Relaxed structures from a DFT study of O on N's site beside a vacancy of N in free-standing monolayer h-BN

They can include metastable forms and reference structures, such as a clean host or a free molecule. Learned potentials proposed many of the starting structures, and made any amorphous part.

A slab (B81N79O, charge +2), relaxed in HSE06:
161
Lattice="22.4557 0 0 -11.2278 19.4472 0 0 0 16" pbc="T T F"
B 7.493 0.001 7.947
B 9.986 0.002 7.948
N 7.485 1.442 7.943
N 9.983 1.443 7.938
N 12.483 1.445 7.947
B 8.737 2.164 7.94
B 11.23 2.165 7.938
B 13.723 2.167 7.948
N 8.73 3.603 7.944
N 11.227 3.605 7.935
N 13.724 3.607 7.938
B 9.979 4.326 7.943
B 12.469 4.328 7.937
B 14.957 4.332 7.942
N 12.471 5.766 7.942
N 14.966 5.767 7.941
B 13.71 6.491 7.944
B 16.197 6.496 7.949
N -2.491 18.728 7.949
B 12.481 0.003 7.964
B 14.977 0.006 7.986
B 17.474 0.008 8.004
B 19.981 0.027 8.012
N 2.485 1.435 7.978
N 4.985 1.441 7.959
N 14.985 1.45 7.964
O -0.004 1.478 7.996
N 17.494 1.458 7.984
N 20.036 1.524 7.998
B 1.3 2.162 7.988
B 3.76 2.163 7.971
B 6.246 2.163 7.953
B 16.217 2.17 7.965
B 18.712 2.169 7.984
B -1.237 2.274 7.996
N 1.207 3.569 7.993
N 3.727 3.595 7.98
N 6.231 3.601 7.962
N 16.221 3.608 7.951
N 18.723 3.602 7.971
B -0.015 4.275 7.999
B 2.5 4.32 7.994
B 4.995 4.323 7.979
B 7.487 4.325 7.959
B 17.434 4.342 7.957
B 19.848 4.386 7.979
N -0.043 5.684 8.007
N 2.476 5.74 8.009
N -2.488 5.75 7.981
N 4.98 5.756 7.997
N 7.479 5.762 7.976
N 9.976 5.765 7.955
N 17.461 5.766 7.955
B -1.248 6.488 7.998
B 1.239 6.455 8.016
B 3.743 6.479 8.014
B 6.238 6.484 7.997
B 8.73 6.486 7.975
B 11.221 6.488 7.955
B 18.684 6.5 7.969
N -3.745 7.918 7.974
N -1.25 7.901 8.004
N 1.232 7.885 8.029
N 3.733 7.909 8.033
N 6.232 7.92 8.019
N 8.728 7.924 7.995
N 11.223 7.926 7.97
N 13.718 7.927 7.955
N 16.213 7.926 7.955
B -2.5 8.645 7.991
B 0.002 8.637 8.022
B 2.491 8.629 8.039
B 4.989 8.641 8.037
B 7.483 8.644 8.018
B 9.975 8.646 7.992
B 12.467 8.648 7.969
B 14.958 8.651 7.958
B 17.453 8.651 7.966
N -4.992 10.082 7.973
N -2.495 10.073 7.996
N 0 10.067 8.028
N 7.482 10.084 8.038
N 9.976 10.087 8.011
N 12.471 10.088 7.984
N 14.966 10.087 7.969
B -3.745 10.804 7.984
B -1.246 10.801 8.013
B 1.25 10.798 8.042
B 8.73 10.805 8.033
B 11.223 10.806 8.004
B 13.716 10.807 7.98
B 16.212 10.807 7.972
N -6.239 12.245 7.977
N -3.742 12.24 7.985
N -1.245 12.236 8.012
N 1.25 12.236 8.043
N 8.732 12.249 8.045
N 11.225 12.249 8.016
N 13.72 12.248 7.989
B -4.99 12.963 7.978
B -2.492 12.962 7.995
B 0.004 12.962 8.024
B 9.979 12.964 8.034
B 12.473 12.964 8.004
B 14.968 12.964 7.982
N -7.487 14.409 7.983
N -4.989 14.404 7.975
N -2.492 14.402 7.987
N 0.006 14.402 8.015
N 2.503 14.405 8.045
N 9.982 14.413 8.037
N 12.474 14.411 8.007
B -6.235 15.122 7.975
B -3.739 15.123 7.975
B -1.242 15.124 7.993
B 1.254 15.125 8.023
B 3.749 15.128 8.047
B 8.736 15.126 8.046
B 11.229 15.12 8.021
B 13.723 15.121 7.992
N -8.736 16.574 7.989
N -6.238 16.567 7.969
N -3.74 16.566 7.964
N -1.242 16.566 7.978
N 1.257 16.568 8.005
N 3.757 16.574 8.031
N 6.256 16.585 8.044
N 8.744 16.584 8.039
N 11.229 16.579 8.016
B -7.478 17.278 7.975
B -4.984 17.283 7.961
B -2.489 17.286 7.963
B 0.007 17.287 7.981
B 2.503 17.289 8.008
B 4.999 17.292 8.029
B 7.498 17.3 8.036
B 9.986 17.281 8.025
B 12.478 17.275 7.999
N -9.984 18.749 7.992
N -7.487 18.728 7.97
N -4.99 18.728 7.953
N 0.008 18.73 7.962
N 2.509 18.734 7.985
N 5.011 18.742 8.007
N 7.519 18.766 8.019
N 9.994 18.76 8.016
B -8.713 19.433 7.979
B -6.226 19.445 7.959
B 11.235 19.404 8.002
N 2.49 10.066 8.05
N 4.987 10.078 8.054
B 3.742 10.798 8.058
B 6.237 10.804 8.053
N 3.744 12.24 8.063
N 6.239 12.246 8.063
B 2.499 12.963 8.052
B 4.993 12.965 8.065
B 7.486 12.966 8.057
N 4.999 14.412 8.061
N 7.491 14.414 8.058
B 6.245 15.132 8.056

A slab (B81N79O, charge +1, net moment 1 μB), relaxed in HSE06:
161
Lattice="22.4557 0 0 -11.2278 19.4472 0 0 0 16" pbc="T T F"
B 14.977 0.014 7.945
N 14.957 1.456 7.934
N 17.45 1.48 7.938
B 13.702 2.173 7.946
B 16.18 2.189 7.926
B 18.648 2.224 7.941
N 16.149 3.625 7.918
N 18.584 3.647 7.914
B 14.909 4.347 7.939
B 19.808 4.314 7.945
B 17.354 4.37 7.917
N 17.411 5.79 7.933
B 12.483 0.002 7.959
B 17.484 0.04 7.96
B 20.038 0.144 8.004
N 7.504 1.432 8.04
N 9.986 1.437 7.999
N 12.47 1.444 7.959
N 20.026 1.681 7.981
B 8.743 2.16 8.022
B 11.223 2.165 7.982
B -1.557 2.828 7.991
N 1.26 3.527 8.04
N 8.73 3.602 8.029
N 11.21 3.608 7.992
N 13.685 3.614 7.951
B 0.02 4.192 8.014
B 2.516 4.287 8.044
B 7.488 4.324 8.044
B 9.968 4.331 8.017
B 12.443 4.338 7.979
N -0.046 5.628 8
N -2.534 5.716 7.956
N 2.48 5.717 8.03
N 4.984 5.751 8.047
N 7.476 5.765 8.048
N 9.963 5.772 8.03
N 12.447 5.778 7.996
N 14.929 5.785 7.956
B -1.272 6.42 7.979
B 1.224 6.411 8.011
B 3.736 6.462 8.035
B 6.232 6.484 8.048
B 8.72 6.494 8.044
B 11.204 6.5 8.023
B 13.685 6.506 7.987
B 16.165 6.514 7.955
B 18.667 6.48 7.95
N -3.76 7.907 7.969
N -1.259 7.857 7.98
N 1.227 7.856 8
N 3.73 7.9 8.025
N 6.227 7.924 8.046
N 11.208 7.941 8.041
N 13.697 7.943 8.012
N 16.19 7.942 7.981
B -2.503 8.612 7.978
B -0.009 8.597 7.988
B 2.48 8.608 8.008
B 4.981 8.639 8.033
B 17.446 8.644 7.984
B 12.452 8.664 8.037
B 14.943 8.664 8.009
N -2.493 10.05 7.986
N -0.001 10.039 7.983
N -4.995 10.078 8.004
N 2.489 10.053 7.998
N 4.985 10.081 8.025
N 14.957 10.098 8.033
B -3.74 10.786 7.999
B -1.244 10.775 7.984
B 1.247 10.778 7.986
B 3.738 10.795 8.006
B 6.233 10.816 8.035
B 16.212 10.805 8.027
N -6.234 12.241 8.043
N -3.733 12.225 8.01
N -1.237 12.216 7.984
N 1.256 12.222 7.978
N 3.75 12.241 7.995
N 6.242 12.262 8.027
B -2.482 12.944 7.998
B 0.011 12.945 7.978
B -4.979 12.951 8.032
B 2.503 12.957 7.981
B 4.997 12.979 8.005
B 7.488 12.993 8.04
N -4.973 14.39 8.041
N -2.477 14.385 8.002
N 0.017 14.389 7.975
N 2.512 14.403 7.972
N 5.011 14.429 7.994
N 7.5 14.445 8.031
B -3.723 15.108 8.024
B -1.23 15.11 7.987
B 1.263 15.118 7.968
B 3.759 15.136 7.976
B 6.258 15.167 8.006
B 8.746 15.171 8.044
N -3.719 16.549 8.03
N -1.227 16.553 7.988
N 1.267 16.562 7.963
N 3.767 16.582 7.965
N 6.276 16.624 7.992
N 8.76 16.631 8.034
B -2.473 17.273 8.01
B 0.018 17.279 7.973
B 2.512 17.29 7.958
B 5.012 17.313 7.97
B 10.006 17.346 8.049
B 7.525 17.365 8.005
N -2.474 18.715 8.013
N 0.015 18.722 7.972
N 2.51 18.734 7.95
N 5.017 18.758 7.956
N 7.554 18.84 7.989
N 10.026 18.821 8.039
B -3.716 19.436 8.037
B -1.232 19.442 7.994
B 0.082 0.01 8.059
O 0.144 1.396 8.054
N 2.558 1.408 8.076
N 5.026 1.425 8.07
B 1.328 2.091 8.058
B 3.795 2.143 8.069
B 6.266 2.154 8.055
N 3.758 3.58 8.059
N 6.246 3.595 8.054
B 5.004 4.314 8.054
N 8.719 7.935 8.053
B 7.474 8.655 8.051
B 9.964 8.662 8.054
N 7.477 10.097 8.051
N 9.968 10.104 8.064
N 12.46 10.104 8.057
B 8.724 10.825 8.059
B 11.215 10.825 8.067
B 13.71 10.82 8.054
N 8.731 12.27 8.059
N 11.221 12.268 8.075
N 13.718 12.258 8.069
B -7.481 12.964 8.063
B 9.978 12.992 8.068
B 12.472 12.981 8.077
N -7.473 14.402 8.073
N 9.985 14.441 8.066
N 12.478 14.424 8.082
B -8.718 15.122 8.082
B -6.218 15.11 8.062
B 11.235 15.152 8.075
N -6.211 16.55 8.069
N -8.709 16.562 8.086
N 11.241 16.603 8.071
B -9.949 17.28 8.081
B -7.451 17.266 8.082
B -4.961 17.269 8.053
N -9.93 18.722 8.079
N -7.441 18.705 8.084
N -4.959 18.711 8.057
B -8.672 19.417 8.082
B -6.196 19.429 8.072

A slab (B81N79O, charge +1, net moment 1 μB), relaxed in HSE06:
161
Lattice="22.4557 0 0 -11.2278 19.4472 0 0 0 16" pbc="T T F"
B 17.489 0.036 7.746
B 20.005 0.104 7.741
N 20.058 1.593 7.732
B -1.197 2.438 7.736
B -0.103 4.145 7.718
N -0.083 5.618 7.717
N 2.458 5.719 7.738
B 1.189 6.397 7.717
B 3.718 6.459 7.736
N 1.21 7.85 7.728
N 3.719 7.895 7.716
N 6.222 7.915 7.747
B 2.465 8.6 7.723
B 4.972 8.63 7.73
N 2.479 10.048 7.735
N 4.978 10.072 7.732
B 3.729 10.787 7.735
B 6.228 10.803 7.75
N 3.741 12.234 7.742
B 4.989 12.968 7.743
N 5.002 14.417 7.74
B 3.752 15.132 7.746
B 6.249 15.149 7.742
N 3.762 16.578 7.742
N 6.266 16.603 7.73
B 5.008 17.308 7.732
B 7.511 17.338 7.738
N 5.019 18.754 7.739
N 7.537 18.803 7.726
B 9.992 -0.002 7.818
B 12.488 0.003 7.794
B 14.987 0.013 7.774
N 7.491 1.437 7.84
N 9.987 1.44 7.814
N 12.486 1.445 7.812
N 14.988 1.454 7.824
N 17.5 1.475 7.816
B 6.249 2.158 7.848
B 8.74 2.16 7.819
B 11.234 2.163 7.817
B 13.73 2.168 7.84
N 3.727 3.586 7.849
N 6.23 3.596 7.816
N 8.73 3.601 7.808
N 11.227 3.604 7.83
B 2.477 4.297 7.821
B 4.984 4.314 7.808
B 7.482 4.32 7.8
B 9.977 4.324 7.818
N 4.97 5.748 7.763
N 7.473 5.759 7.782
N 9.971 5.765 7.821
B 6.224 6.476 7.762
B 8.723 6.484 7.798
N 8.721 7.925 7.796
B -0.017 8.604 7.791
B 7.473 8.643 7.769
B 9.969 8.648 7.831
N -0.008 10.048 7.801
N 7.475 10.085 7.769
N 9.971 10.091 7.833
B 1.239 10.78 7.769
B 8.723 10.81 7.799
N 1.248 12.225 7.78
N 6.236 12.249 7.751
N 8.728 12.256 7.798
B 0.004 12.951 7.817
B 2.495 12.956 7.76
B 7.483 12.976 7.769
B 9.975 12.976 7.831
N 0.009 14.395 7.815
N 2.505 14.402 7.762
N 7.493 14.426 7.761
N 9.981 14.426 7.826
B -1.238 15.117 7.844
B 1.257 15.121 7.785
B 8.738 15.149 7.784
N -1.236 16.56 7.834
N 1.262 16.566 7.781
N 8.75 16.607 7.769
B 0.012 17.284 7.805
B 2.509 17.292 7.762
B 9.991 17.318 7.811
N -2.485 18.723 7.842
N 0.013 18.727 7.802
N 2.514 18.735 7.771
N 10.005 18.793 7.803
B 0.017 0.001 7.894
N 2.507 1.424 7.935
N 4.997 1.434 7.889
O 0.03 1.477 7.929
B 1.307 2.15 7.914
B 3.764 2.155 7.894
B 16.229 2.177 7.874
B 18.736 2.201 7.886
N 1.212 3.547 7.86
N 13.722 3.608 7.883
B 12.47 4.327 7.868
N 12.467 5.767 7.891
B -1.265 6.435 7.912
B 11.218 6.488 7.859
B 13.71 6.49 7.948
N -1.26 7.873 7.879
N 11.217 7.928 7.867
B 12.463 8.65 7.912
N -2.496 10.06 7.933
N 12.466 10.091 7.912
B -1.249 10.783 7.865
B 11.218 10.811 7.872
B 13.714 10.809 7.944
N -3.74 12.233 7.939
N -1.244 12.225 7.86
N 11.221 12.256 7.87
N 13.717 12.252 7.937
B -4.987 12.957 7.949
B -2.49 12.952 7.896
B 12.47 12.972 7.904
N -7.486 14.409 7.943
N -4.985 14.399 7.933
N -2.488 14.395 7.883
N 12.472 14.419 7.903
B -8.732 15.128 7.928
B -6.232 15.119 7.938
B -3.734 15.117 7.904
B 11.227 15.138 7.866
N -8.733 16.577 7.934
N -6.231 16.562 7.932
N -3.734 16.56 7.89
N 11.23 16.594 7.868
B -9.976 17.292 7.915
B -7.473 17.278 7.939
B -4.978 17.279 7.907
B -2.483 17.28 7.856
N -7.475 18.722 7.941
N -4.981 18.722 7.894
N -9.977 18.755 7.938
B -8.705 19.434 7.946
B -6.22 19.441 7.91
B -3.73 19.443 7.859
N 16.217 3.612 7.969
B 14.96 4.331 7.95
N 14.96 5.768 7.995
N -3.75 7.911 8.045
N 13.712 7.929 7.958
N 16.207 7.926 8.042
B -2.499 8.621 7.961
B 14.958 8.649 7.995
B 17.455 8.642 8.033
N -4.994 10.078 7.999
N 14.962 10.088 7.98
B -3.742 10.792 7.961
B 16.213 10.803 7.984
N -6.24 12.244 7.966
B -7.488 12.965 7.95
N 18.71 3.61 8.13
B 17.443 4.337 8.079
N 17.452 5.766 8.122
B 16.199 6.491 8.057
B 18.693 6.483 8.114
N -2.501 5.74 8.153
B 19.894 4.345 8.284

A slab (B81N79O), relaxed in HSE06:
161
Lattice="22.4557 0 0 -11.2278 19.4472 0 0 0 16" pbc="T T F"
B 12.49 -0.002 7.739
N 5.043 1.41 7.676
N 7.515 1.422 7.654
N 9.992 1.43 7.692
B 3.806 2.128 7.717
B 6.274 2.143 7.662
B 8.749 2.153 7.676
B 11.226 2.161 7.749
N 3.769 3.565 7.711
N 6.252 3.585 7.668
N 8.732 3.596 7.691
B -0.033 4.075 7.721
B 2.508 4.26 7.73
B 5.003 4.3 7.682
B 7.487 4.317 7.68
B 9.966 4.326 7.74
N -0.062 5.578 7.734
N 2.473 5.696 7.689
N 4.98 5.741 7.676
N 7.473 5.759 7.692
B 1.19 6.363 7.705
B 3.719 6.442 7.675
B 6.223 6.474 7.681
B 8.714 6.489 7.725
N 1.213 7.828 7.703
N 3.721 7.885 7.67
N 6.221 7.917 7.683
N 8.712 7.933 7.731
B -0.025 8.563 7.743
B 2.462 8.582 7.681
B 4.968 8.627 7.674
B 7.466 8.65 7.705
N -0.008 10.019 7.721
N 2.482 10.036 7.677
N 4.979 10.073 7.675
N 7.472 10.096 7.705
B -1.247 10.754 7.746
B 1.238 10.758 7.689
B 3.729 10.783 7.672
B 6.225 10.813 7.688
B 8.718 10.827 7.728
N -1.236 12.201 7.712
N 1.255 12.209 7.678
N 3.748 12.235 7.672
N 6.24 12.262 7.689
N 8.727 12.273 7.724
B -2.479 12.929 7.718
B 0.011 12.931 7.685
B 2.501 12.949 7.672
B 4.995 12.981 7.681
B 7.486 13.001 7.707
B 9.975 12.999 7.741
N -7.468 14.392 7.73
N -4.966 14.377 7.709
N -2.471 14.372 7.686
N 0.022 14.378 7.671
N 2.516 14.397 7.673
N 5.015 14.433 7.688
N 9.984 14.447 7.74
N 12.479 14.423 7.747
N 7.502 14.453 7.712
B -8.713 15.115 7.733
B -6.211 15.098 7.708
B -3.715 15.095 7.685
B -1.224 15.098 7.671
B 1.268 15.111 7.672
B 3.762 15.139 7.686
B 6.263 15.183 7.707
B 8.748 15.189 7.731
B 11.235 15.16 7.75
N -8.696 16.549 7.727
N -6.198 16.535 7.688
N -3.709 16.536 7.664
N -1.219 16.542 7.662
N 1.274 16.556 7.679
N 3.774 16.585 7.704
N 6.285 16.64 7.728
N 8.766 16.647 7.748
B -7.44 17.254 7.709
B -4.951 17.257 7.669
B -2.464 17.262 7.658
B 0.025 17.272 7.675
B 2.519 17.291 7.707
B 5.021 17.327 7.735
N -7.421 18.688 7.716
N -4.945 18.697 7.659
N -2.464 18.705 7.654
N 0.022 18.715 7.69
N 2.515 18.733 7.747
B -6.184 19.417 7.682
B -3.706 19.426 7.653
B -1.224 19.434 7.677
B 14.986 0.019 7.811
B 17.498 0.066 7.843
B 20.065 0.231 7.821
N 2.586 1.387 7.781
N 12.472 1.44 7.782
N 1.279 3.502 7.788
N 11.207 3.603 7.778
N 9.958 5.769 7.758
B 11.197 6.498 7.817
N -1.27 7.827 7.825
N 11.2 7.94 7.816
B 9.956 8.661 7.768
N -2.496 10.033 7.812
N 9.962 10.104 7.76
N 12.453 10.103 7.823
B -3.739 10.77 7.818
B 11.21 10.827 7.781
B 13.706 10.817 7.827
B 16.211 10.797 7.846
N -6.233 12.233 7.785
N -3.73 12.211 7.758
N 11.217 12.269 7.763
N 13.716 12.255 7.785
B -4.975 12.938 7.751
B -7.479 12.956 7.767
B 12.47 12.982 7.764
N 11.246 16.606 7.765
B -9.936 17.273 7.762
B 7.538 17.402 7.754
B 10.011 17.375 7.778
N -9.904 18.7 7.808
N 5.024 18.769 7.787
N 10.04 18.841 7.829
N 7.57 18.875 7.794
B -8.654 19.403 7.775
B 0.112 0.004 7.898
N 14.955 1.456 7.904
N 20.041 1.754 7.88
B 1.347 2.073 7.873
B 13.704 2.171 7.875
B -1.557 3.064 7.874
N 13.673 3.611 7.929
B 12.437 4.334 7.862
N 12.437 5.776 7.881
B -1.29 6.364 7.872
N 13.687 7.944 7.924
B -2.507 8.586 7.88
B 12.445 8.663 7.855
B 14.937 8.661 7.939
N -4.999 10.072 7.877
N 14.951 10.096 7.872
O 0.207 1.351 8.044
N 17.451 1.493 7.983
B 16.183 2.191 8.022
B 14.895 4.344 8.047
B 13.676 6.504 7.956
N -3.773 7.905 7.996
N 16.178 7.943 8.013
B 17.441 8.637 7.968
B 18.668 2.25 8.079
N 16.12 3.624 8.141
N -2.568 5.713 8.088
N 14.911 5.785 8.059
B 16.154 6.512 8.102
B 18.657 6.472 8.116
B 19.78 4.285 8.191
N 17.387 5.796 8.212
N 18.534 3.652 8.347
B 17.329 4.367 8.262

A slab (B81N79O, charge +2), relaxed in rev-vdW-DF2:
161
Lattice="22.5838 0 0 -11.2919 19.5581 0 0 0 16" pbc="T T F"
B 7.535 0 7.996
B 10.043 0.001 8.011
B 12.552 0.003 8.02
B 15.062 0.005 8.02
B 17.573 0.006 8.014
B 20.094 0.026 8.004
N 2.499 1.442 7.977
N 5.014 1.449 7.981
N 7.527 1.45 7.995
O -0.006 1.486 7.983
N 10.04 1.451 8.011
N 12.553 1.453 8.019
N 15.069 1.457 8.017
N 17.591 1.465 8.009
N 20.147 1.53 8
B 1.308 2.176 7.977
B 3.782 2.174 7.976
B 6.282 2.175 7.987
B 8.787 2.175 8.004
B 11.293 2.176 8.016
B 13.8 2.179 8.018
B 16.308 2.182 8.011
B 18.816 2.181 8.001
B -1.25 2.288 7.99
N 1.215 3.59 7.975
N 3.749 3.615 7.976
N 6.266 3.621 7.988
N 8.78 3.623 8.005
N 11.291 3.624 8.016
N 13.802 3.626 8.016
N 16.313 3.628 8.005
N 18.829 3.622 7.992
B -0.014 4.301 7.977
B 2.515 4.345 7.975
B 5.023 4.348 7.983
B 7.529 4.349 7.998
B 10.035 4.35 8.012
B 12.54 4.352 8.016
B 15.042 4.356 8.01
B 17.534 4.366 7.996
B 19.969 4.404 7.986
N -0.042 5.718 7.976
N -2.502 5.78 7.981
N 2.491 5.773 7.978
N 5.009 5.789 7.988
N 7.522 5.794 8.003
N 10.033 5.797 8.014
N 12.542 5.798 8.016
N 15.051 5.799 8.007
N 17.56 5.798 7.992
B -1.257 6.524 7.978
B 1.246 6.492 7.977
B 3.764 6.515 7.985
B 6.273 6.52 7.998
B 8.78 6.522 8.011
B 11.285 6.524 8.016
B 13.788 6.527 8.011
B 16.29 6.532 7.998
B 18.791 6.535 7.985
N -1.257 7.945 7.979
N 1.239 7.931 7.981
N -3.767 7.961 7.984
N 3.755 7.954 7.992
N 6.267 7.964 8.005
N 8.777 7.969 8.015
N 11.287 7.97 8.017
N 13.795 7.971 8.01
N 16.305 7.97 7.996
B -2.516 8.693 7.983
B 0.001 8.686 7.982
B 2.505 8.678 7.99
B 5.017 8.69 8.003
B 7.525 8.693 8.014
B 10.032 8.695 8.018
B 12.538 8.697 8.014
B 15.044 8.699 8.003
B 17.552 8.699 7.99
N -5.021 10.138 7.992
N -2.51 10.129 7.987
N -0.001 10.124 7.987
N 2.504 10.123 7.998
N 5.015 10.135 8.011
N 7.524 10.141 8.019
N 10.033 10.143 8.02
N 12.542 10.144 8.013
N 15.051 10.143 8.002
B -3.768 10.865 7.991
B -1.254 10.861 7.99
B 1.257 10.859 7.996
B 3.763 10.859 8.008
B 6.272 10.864 8.018
B 8.78 10.866 8.021
B 11.287 10.866 8.016
B 13.794 10.867 8.007
B 16.304 10.868 7.997
N -6.275 12.314 7.999
N -3.764 12.309 7.996
N -1.252 12.305 7.996
N 1.257 12.305 8.004
N 3.766 12.309 8.016
N 6.274 12.315 8.023
N 8.781 12.317 8.023
N 11.289 12.318 8.014
N 13.798 12.317 8.005
B -5.019 13.036 7.999
B -2.507 13.035 7.998
B 0.004 13.035 8.003
B 2.513 13.036 8.013
B 5.021 13.038 8.022
B 7.528 13.039 8.024
B 10.035 13.037 8.018
B 12.543 13.036 8.008
B 15.053 13.037 8.001
N -7.53 14.489 8
N -5.019 14.485 8.001
N -2.507 14.483 8.001
N 0.005 14.483 8.009
N 2.517 14.486 8.019
N 5.027 14.493 8.025
N 7.533 14.495 8.024
N 10.038 14.494 8.015
N 12.544 14.492 8.004
B -6.271 15.207 8
B -3.761 15.208 8.001
B -1.25 15.209 8.006
B 1.261 15.211 8.016
B 3.77 15.213 8.024
B 6.28 15.216 8.025
B 8.785 15.211 8.018
B 11.292 15.205 8.007
B 13.801 15.206 7.999
N -8.786 16.667 7.995
N -6.274 16.661 7.997
N -3.762 16.66 8
N -1.249 16.66 8.009
N 1.264 16.662 8.02
N 3.777 16.667 8.025
N 6.291 16.678 8.023
N 8.793 16.677 8.014
N 11.293 16.671 8.001
B -7.522 17.375 7.993
B -5.013 17.381 7.997
B -2.504 17.383 8.004
B 0.006 17.385 8.016
B 2.517 17.387 8.023
B 5.027 17.389 8.023
B 7.54 17.397 8.017
B 10.042 17.377 8.005
B 12.549 17.372 7.994
N -7.53 18.834 7.987
N -5.019 18.835 7.992
N -2.506 18.834 8.004
N 0.007 18.836 8.017
N 2.522 18.84 8.022
N 5.039 18.847 8.02
N -10.041 18.854 7.987
N 7.561 18.871 8.013
N 10.049 18.865 8
B -8.764 19.543 7.983
B 11.298 19.512 7.99
B -6.262 19.555 7.986

A slab (B81N79O, charge +1, net moment 1 μB), relaxed in rev-vdW-DF2:
161
Lattice="22.5838 0 0 -11.2919 19.5581 0 0 0 16" pbc="T T F"
B 20.119 0.104 7.745
N 20.171 1.602 7.75
B -1.204 2.45 7.747
B -0.108 4.169 7.743
N -0.082 5.652 7.728
B 1.198 6.434 7.731
N 1.218 7.896 7.721
N 3.741 7.94 7.737
B 2.481 8.65 7.717
B 5.001 8.68 7.75
N 2.494 10.106 7.708
N 5.007 10.13 7.727
B 1.247 10.843 7.727
B 3.751 10.849 7.708
B 6.264 10.865 7.743
N 1.255 12.296 7.73
N 3.763 12.305 7.701
N 6.272 12.319 7.725
B 2.51 13.031 7.713
B 5.018 13.042 7.706
B 7.526 13.051 7.746
N 2.519 14.486 7.72
N 5.031 14.5 7.701
N 7.536 14.509 7.731
B 3.774 15.22 7.711
B 6.285 15.236 7.71
N 3.784 16.675 7.724
N 6.301 16.699 7.708
N 8.8 16.701 7.747
B 5.037 17.408 7.722
B 7.553 17.437 7.723
N 7.58 18.911 7.727
B 12.559 0.005 7.844
B 15.073 0.015 7.806
B 17.589 0.038 7.762
N 17.6 1.485 7.85
N 2.473 5.752 7.778
N 4.998 5.782 7.832
B 3.74 6.496 7.779
B 6.26 6.514 7.83
N 6.258 7.961 7.793
B -0.016 8.655 7.766
B 7.515 8.693 7.81
N -0.008 10.107 7.76
N 7.518 10.143 7.784
B -1.256 10.846 7.818
B 8.774 10.872 7.809
N -1.252 12.296 7.81
N 8.779 12.326 7.787
B 0.004 13.026 7.769
B 10.033 13.05 7.817
N 0.009 14.479 7.778
N 10.038 14.508 7.802
B -1.245 15.205 7.825
B 1.264 15.209 7.755
B 8.788 15.236 7.758
B 11.292 15.225 7.844
N -1.243 16.656 7.843
N 1.269 16.662 7.775
N 11.294 16.689 7.849
B 0.013 17.384 7.821
B 2.524 17.392 7.762
B 10.048 17.417 7.794
N 0.013 18.835 7.849
N 2.528 18.844 7.799
N 5.048 18.862 7.751
N 10.062 18.899 7.797
B 10.049 -0.001 7.886
N 7.534 1.447 7.931
N 10.045 1.45 7.902
O 0.031 1.484 7.944
N 12.557 1.454 7.885
N 15.074 1.464 7.878
B 6.284 2.171 7.937
B 8.79 2.174 7.915
B 11.298 2.177 7.904
B 13.809 2.182 7.91
B 16.323 2.191 7.924
B 18.844 2.214 7.914
N 1.216 3.569 7.904
N 3.747 3.608 7.921
N 6.266 3.618 7.91
N 8.779 3.623 7.909
N 11.291 3.626 7.925
B 2.489 4.322 7.876
B 5.012 4.339 7.888
B 7.525 4.346 7.896
B 10.034 4.35 7.915
N 7.516 5.793 7.868
N 10.028 5.799 7.912
B -1.271 6.476 7.905
B 8.773 6.522 7.878
B 11.282 6.526 7.937
N -1.266 7.921 7.857
N 8.77 7.971 7.856
N 11.281 7.975 7.927
B -2.513 8.673 7.933
B 10.026 8.698 7.88
N -2.51 10.119 7.892
N 10.027 10.149 7.858
N 12.537 10.149 7.931
B -3.764 10.855 7.923
B 11.282 10.873 7.884
B 13.793 10.872 7.945
N -6.275 12.314 7.937
N -3.761 12.303 7.897
N 11.285 12.326 7.863
N 13.795 12.322 7.922
B -7.53 13.04 7.927
B -5.015 13.032 7.915
B -2.504 13.027 7.854
B 12.541 13.046 7.889
N -7.529 14.491 7.921
N -5.014 14.482 7.911
N -2.502 14.478 7.855
N 12.543 14.501 7.882
B -8.782 15.214 7.91
B -6.267 15.206 7.925
B -3.755 15.204 7.891
N -8.782 16.671 7.926
N -6.267 16.657 7.939
N -3.755 16.655 7.906
B -10.032 17.39 7.907
B -7.516 17.377 7.949
B -5.006 17.378 7.934
B -2.497 17.38 7.886
N -5.009 18.83 7.949
N -2.498 18.831 7.904
N -10.033 18.86 7.944
B -11.274 19.556 7.899
B -3.75 19.555 7.931
N 2.522 1.432 7.984
N 5.026 1.443 7.964
B 1.317 2.163 7.954
B 3.785 2.168 7.962
N 13.801 3.629 7.962
N 16.312 3.634 8.026
B 12.542 4.353 7.954
B 15.047 4.357 8.017
N 12.538 5.801 7.972
B 13.788 6.528 8.011
N -3.77 7.958 8.032
N 13.791 7.975 8.002
B 12.535 8.7 7.954
B 15.044 8.7 8.015
B 17.556 8.693 8.025
N -5.022 10.137 7.974
N 15.048 10.146 7.98
B 16.306 10.866 7.965
N -7.517 18.829 7.974
B -8.756 19.545 7.976
B -6.255 19.552 7.967
B 17.545 4.364 8.118
N 15.047 5.803 8.053
N 17.554 5.801 8.148
B 16.293 6.53 8.091
B 18.8 6.523 8.117
N 16.301 7.973 8.057
N 18.821 3.633 8.159
N -2.513 5.777 8.151
B 20.01 4.377 8.299
